Relaxed point defects in Tm2TiO5 (Pnma)

Each is one defect in a periodic cell, named by the atoms that it adds and removes. Nearby atoms may have rearranged, and its site needn't be the most stable one. Unless it was free, the lattice is the bulk crystal's, which may come from another functional.

One interstitial Na atom (NaO120Ti24Tm48, charge +1), relaxed in r2SCAN:
193
Lattice="-10.1788 -10.8595 0 10.1788 -10.8595 0 -10.1788 0 11.119" pbc="T T T"
O 2.283 -17.202 0.512
O 2.288 -13.575 0.516
O -7.984 -13.522 0.48
O -7.983 -10.007 0.48
O 2.288 -9.954 0.515
O 2.283 -6.328 0.512
Tm -6.463 -15.395 0.636
Tm 3.707 -15.381 0.634
Tm -6.463 -11.765 0.613
Tm 3.712 -11.765 0.641
Tm -6.464 -8.135 0.635
Tm 3.707 -8.148 0.634
O -5.153 -17.183 1.17
O -5.181 -13.573 1.16
O 5.016 -13.578 1.185
O -5.181 -9.957 1.16
O 5.016 -9.952 1.185
O -5.153 -6.347 1.17
Ti -1.748 -19.006 1.322
O -2.418 -17.201 1.27
Ti -1.738 -15.384 1.296
O -2.435 -13.576 1.26
Ti -1.745 -11.765 1.288
O -2.435 -9.953 1.261
O 7.706 -9.957 1.313
Ti -1.739 -8.145 1.295
O -2.418 -6.328 1.27
Ti -1.748 -4.523 1.322
O -2.472 -2.712 1.313
Ti -1.845 -0.905 1.423
O -0.013 -19.021 1.73
O -0.003 -15.389 1.693
O -0.011 -11.764 1.694
O -0.003 -8.141 1.692
O -0.014 -4.508 1.731
O -10.286 -11.764 1.901
Tm 1.207 -17.198 2.496
O -7.649 -15.375 2.546
O 2.517 -15.392 2.546
Tm 1.207 -13.578 2.488
O 2.51 -11.764 2.546
Tm 1.207 -9.951 2.488
O -7.649 -8.155 2.546
O 2.517 -8.137 2.546
Tm 1.207 -6.332 2.496
Tm -8.961 -13.594 2.56
O -7.672 -11.765 2.55
Tm -8.961 -9.936 2.56
O -2.579 -18.997 3.025
O -2.567 -15.383 3.003
O -2.58 -11.765 2.995
O -2.568 -8.147 3.002
O -2.58 -4.532 3.025
Tm -3.878 -17.185 3.065
Tm -3.884 -13.575 3.051
Tm -3.884 -9.954 3.051
Tm 6.253 -9.929 3.1
Tm -3.878 -6.345 3.065
Tm -3.926 -2.741 3.1
O -2.665 -0.905 3.083
O -5.095 -11.765 3.849
O -5.098 -18.983 3.872
O -5.087 -15.382 3.862
O 5.061 -11.764 3.888
O -5.087 -8.148 3.863
O -5.098 -4.547 3.871
O -7.518 -17.184 4.282
Ti -6.821 -15.387 4.267
O -7.503 -13.576 4.3
O 2.664 -13.583 4.281
Ti -6.826 -11.765 4.262
Ti 3.328 -11.764 4.258
O -7.503 -9.953 4.3
O 2.664 -9.946 4.281
Ti -6.821 -8.142 4.267
Ti 3.341 -8.133 4.256
O -7.518 -6.346 4.282
Ti -6.838 -4.537 4.256
O -0.059 -17.19 4.389
O -10.232 -13.586 4.413
O -0.066 -13.575 4.373
O -0.066 -9.954 4.373
O -10.232 -9.944 4.413
O -0.059 -6.34 4.388
Tm -1.379 -15.382 4.921
Tm -11.551 -11.765 4.945
Tm -1.389 -11.765 4.899
Tm -11.557 -8.138 4.938
Tm -1.379 -8.147 4.921
Tm -1.378 -4.532 4.937
O -2.797 -17.185 5.048
O -2.809 -13.578 5.031
O -2.81 -9.95 5.031
O -2.797 -6.343 5.047
O -12.967 -9.944 5.054
O -2.787 -2.725 5.054
O -7.392 -18.991 6.064
O -7.383 -15.386 6.078
O -7.38 -11.765 6.078
O 2.765 -11.765 6.068
O -7.383 -8.144 6.078
O -7.392 -4.539 6.064
Tm -8.808 -17.191 6.194
Tm -8.802 -13.577 6.208
Tm 1.367 -13.581 6.165
Tm -8.802 -9.953 6.208
Tm 1.367 -9.948 6.165
Tm -8.808 -6.338 6.194
O -10.125 -15.391 6.744
O -10.123 -11.765 6.74
O 0.032 -11.764 6.705
O 0.052 -8.155 6.74
O -10.125 -8.139 6.744
O -10.126 -4.515 6.74
O -2.67 -15.377 6.829
Ti -3.372 -13.584 6.839
O -12.85 -11.765 6.832
O -2.708 -11.765 6.798
Ti -3.372 -9.945 6.839
O -2.67 -8.152 6.828
O -12.855 -8.134 6.84
O -2.676 -4.536 6.84
Ti -3.351 -17.186 6.859
Ti -13.525 -13.578 6.861
Ti -13.525 -9.951 6.861
Ti -3.351 -6.343 6.858
O -5.103 -13.578 7.246
O -5.103 -9.951 7.246
O -15.263 -9.95 7.243
O -5.084 -2.72 7.241
O -5.09 -17.176 7.251
O -5.09 -6.353 7.251
Tm -6.27 -18.977 8.028
Tm -16.465 -11.765 8.023
Tm -6.27 -4.553 8.028
O -7.574 -20.79 8.057
O -7.613 -17.189 8.109
Tm -6.306 -15.377 8.059
O -7.613 -13.571 8.118
Tm -6.301 -11.765 8.059
O -7.613 -9.959 8.118
Tm -6.305 -8.152 8.059
O -7.613 -6.34 8.109
O -7.573 -2.74 8.056
Tm -1.273 -11.764 8.518
Tm -11.395 -15.39 8.625
O -12.701 -13.578 8.571
O -2.534 -13.564 8.56
Tm -11.396 -11.765 8.624
O -12.701 -9.951 8.57
O -2.535 -9.965 8.56
Tm -11.395 -8.139 8.625
Tm -1.222 -8.15 8.62
O -2.522 -6.352 8.572
O -12.701 -6.318 8.572
Tm -11.401 -4.52 8.62
O -10.178 -17.207 9.418
O -10.182 -13.573 9.424
O -10.182 -9.957 9.423
O 0.037 -10.008 9.409
O -10.178 -6.323 9.418
O -10.141 -2.664 9.408
Ti -8.385 -20.747 9.735
Ti -8.384 -2.783 9.734
O -7.722 -18.983 9.839
Ti -8.443 -17.173 9.816
Ti -8.447 -13.567 9.824
O -17.954 -11.765 9.786
Ti -8.447 -9.962 9.824
Ti -8.443 -6.356 9.816
O -7.72 -4.546 9.839
O -7.761 -15.379 9.852
O -15.223 -11.765 9.932
O -7.743 -11.765 9.855
O -7.761 -8.15 9.851
O -15.206 -8.137 9.936
O -5.026 -4.533 9.936
O -5.025 -15.372 9.952
O -4.995 -11.765 9.953
O -5.025 -8.157 9.952
Tm -13.896 -13.58 10.477
Tm -3.709 -13.575 10.498
Tm -3.709 -9.954 10.498
Tm -13.896 -9.95 10.477
Tm -13.889 -6.331 10.488
Tm -3.709 -6.339 10.488
O -12.475 -15.391 10.603
O -12.485 -11.764 10.597
O -2.166 -11.764 10.648
O -2.278 -8.17 10.617
O -12.476 -8.138 10.602
O -12.457 -4.499 10.617
Na -9.789 -0.909 10.967

One interstitial Na atom (NaO60Ti12Tm24, charge +1), loosely relaxed in HSE06:
97
Lattice="10.1788 0 0 0 10.8595 0 0 0 11.119" pbc="T T T"
O 2.21 0.846 0.487
O 2.288 4.517 0.512
O 2.208 8.191 0.485
Tm 3.734 2.717 0.65
Tm 3.739 9.95 0.635
Tm 3.74 6.313 0.65
O 5.001 0.901 1.184
O 5.037 4.517 1.181
O 5.001 8.135 1.18
O 7.701 0.897 1.328
Ti 8.433 2.706 1.346
O 7.772 4.518 1.298
Ti 8.432 6.33 1.345
O 7.704 8.14 1.328
Ti 8.334 9.949 1.431
O 10.153 2.697 1.748
O 10.153 6.339 1.747
O 10.055 9.952 1.912
Tm 1.213 4.519 2.506
O 2.531 6.329 2.549
Tm 1.227 0.923 2.564
O 2.531 2.707 2.551
Tm 1.228 8.112 2.564
O 2.5 9.948 2.56
O 7.603 2.712 3.039
O 7.603 6.323 3.039
Tm 6.262 0.923 3.111
Tm 6.314 4.518 3.092
Tm 6.262 8.112 3.11
O 7.512 9.948 3.086
O 5.073 2.727 3.883
O 5.074 6.307 3.882
O 5.05 9.95 3.884
O 2.686 0.908 4.299
Ti 3.349 2.722 4.268
O 2.664 4.518 4.28
Ti 3.35 6.314 4.267
O 2.686 8.128 4.298
Ti 3.335 9.948 4.265
O 10.136 0.909 4.421
O 10.135 4.518 4.411
O 10.135 8.128 4.421
Tm 8.814 9.95 4.937
Tm 8.819 2.714 4.951
Tm 8.82 6.321 4.95
O 7.393 0.914 5.07
O 7.395 4.519 5.078
O 7.394 8.122 5.069
O 2.816 2.722 6.071
O 2.817 6.312 6.07
O 2.8 9.948 6.076
Tm 1.392 0.904 6.193
Tm 1.387 4.519 6.206
Tm 1.394 8.131 6.192
O 0.056 9.947 6.724
O 0.075 2.703 6.762
O 0.076 6.334 6.762
O 7.504 9.948 6.829
Ti 6.854 0.911 6.869
O 7.534 2.712 6.865
Ti 6.867 4.518 6.883
O 7.535 6.323 6.864
Ti 6.854 8.125 6.869
O 5.135 0.906 7.253
O 5.141 4.519 7.263
O 5.135 8.129 7.252
Tm 3.936 2.729 8.043
Tm 3.936 6.307 8.041
Tm 3.925 9.948 8.035
O 2.643 0.918 8.079
O 2.604 4.519 8.118
O 2.644 8.117 8.078
Tm 8.939 9.947 8.547
O 7.685 0.891 8.583
Tm 8.983 2.711 8.643
O 7.693 4.518 8.596
Tm 8.983 6.323 8.642
O 7.686 8.143 8.582
O 0.089 0.844 9.424
O 0.057 4.518 9.426
O 0.089 8.187 9.424
Ti 1.831 8.078 9.75
Ti 1.831 0.953 9.75
O 2.489 2.721 9.849
Ti 1.778 4.517 9.818
O 2.458 9.948 9.8
O 2.49 6.313 9.851
O 5.19 2.704 9.964
O 5.189 6.332 9.963
O 5.199 9.946 9.966
Tm 6.487 0.904 10.507
Tm 6.494 4.519 10.51
Tm 6.491 8.129 10.506
O 7.926 2.692 10.644
O 7.926 6.343 10.643
O 8.028 9.949 10.671
Na 0.424 9.943 10.996

One interstitial Na atom (NaO60Ti12Tm24, atomic moments summing to 0.9 μB), loosely relaxed in HSE06:
97
Lattice="10.1788 0 0 0 10.8595 0 0 0 11.119" pbc="T T T"
O 2.282 4.54 0.532
O 2.21 8.165 0.507
O 2.278 0.863 0.562
Tm 3.706 2.695 0.64
Tm 3.72 9.966 0.629
Tm 3.734 6.316 0.651
O 5.03 0.897 1.194
O 5.046 4.527 1.188
O 5.01 8.13 1.187
O 7.724 0.895 1.331
Ti 8.443 2.705 1.343
O 7.78 4.518 1.299
Ti 8.436 6.329 1.345
O 7.71 8.137 1.33
Ti 8.345 9.946 1.428
O 10.162 2.7 1.747
O 10.154 6.339 1.751
O 10.067 9.946 1.905
Tm 1.254 0.925 2.55
Tm 1.221 4.524 2.507
O 2.532 2.723 2.57
O 2.534 6.33 2.559
Tm 1.233 8.11 2.56
O 2.504 9.936 2.574
O 7.606 2.713 3.035
O 7.602 6.321 3.038
Tm 6.268 0.922 3.108
Tm 6.312 4.516 3.088
Tm 6.262 8.113 3.106
O 7.517 9.945 3.081
O 5.084 2.727 3.889
O 5.082 6.309 3.887
O 5.06 9.945 3.893
O 2.703 0.909 4.303
Ti 3.358 2.726 4.274
O 2.667 4.525 4.284
Ti 3.356 6.315 4.271
O 2.686 8.124 4.3
Ti 3.342 9.945 4.271
O 10.139 0.909 4.418
O 10.132 4.523 4.405
O 10.133 8.122 4.414
Tm 8.824 9.954 4.936
Tm 8.828 2.708 4.952
Tm 8.817 6.32 4.954
O 7.401 0.912 5.059
O 7.397 4.518 5.077
O 7.395 8.121 5.066
O 2.808 2.736 6.064
O 2.816 6.316 6.068
O 2.792 9.934 6.069
Tm 1.402 0.905 6.216
Tm 1.385 4.522 6.207
Tm 1.388 8.128 6.192
O 0.073 2.714 6.75
O 0.053 9.934 6.716
O 0.07 6.332 6.761
O 7.503 9.948 6.819
Ti 6.842 0.91 6.861
O 7.538 2.71 6.86
Ti 6.866 4.514 6.886
O 7.536 6.321 6.864
Ti 6.851 8.126 6.87
O 5.127 0.906 7.224
O 5.134 8.127 7.246
O 5.141 4.521 7.258
O 2.668 0.916 8.028
Tm 3.933 6.307 8.041
Tm 3.894 9.964 8.049
Tm 3.906 2.717 8.056
O 2.597 4.537 8.097
O 2.634 8.106 8.064
Tm 8.932 9.964 8.542
O 7.631 0.888 8.581
Tm 8.988 2.686 8.645
O 7.687 4.517 8.599
Tm 8.985 6.321 8.648
O 7.678 8.14 8.584
O 10.156 0.838 9.352
O 0.057 4.506 9.416
O 0.086 8.188 9.424
Ti 1.758 0.962 9.748
Ti 1.786 4.507 9.819
Ti 1.835 8.083 9.752
O 2.474 9.896 9.819
O 2.53 2.781 9.858
O 2.516 6.313 9.85
O 5.204 2.698 9.966
O 5.2 6.332 9.96
O 5.205 9.951 9.967
Tm 6.482 0.905 10.515
Tm 6.486 4.513 10.514
Tm 6.484 8.133 10.51
O 7.926 2.693 10.648
O 7.931 6.344 10.646
O 8.022 9.942 10.675
Na 0.435 9.972 10.981
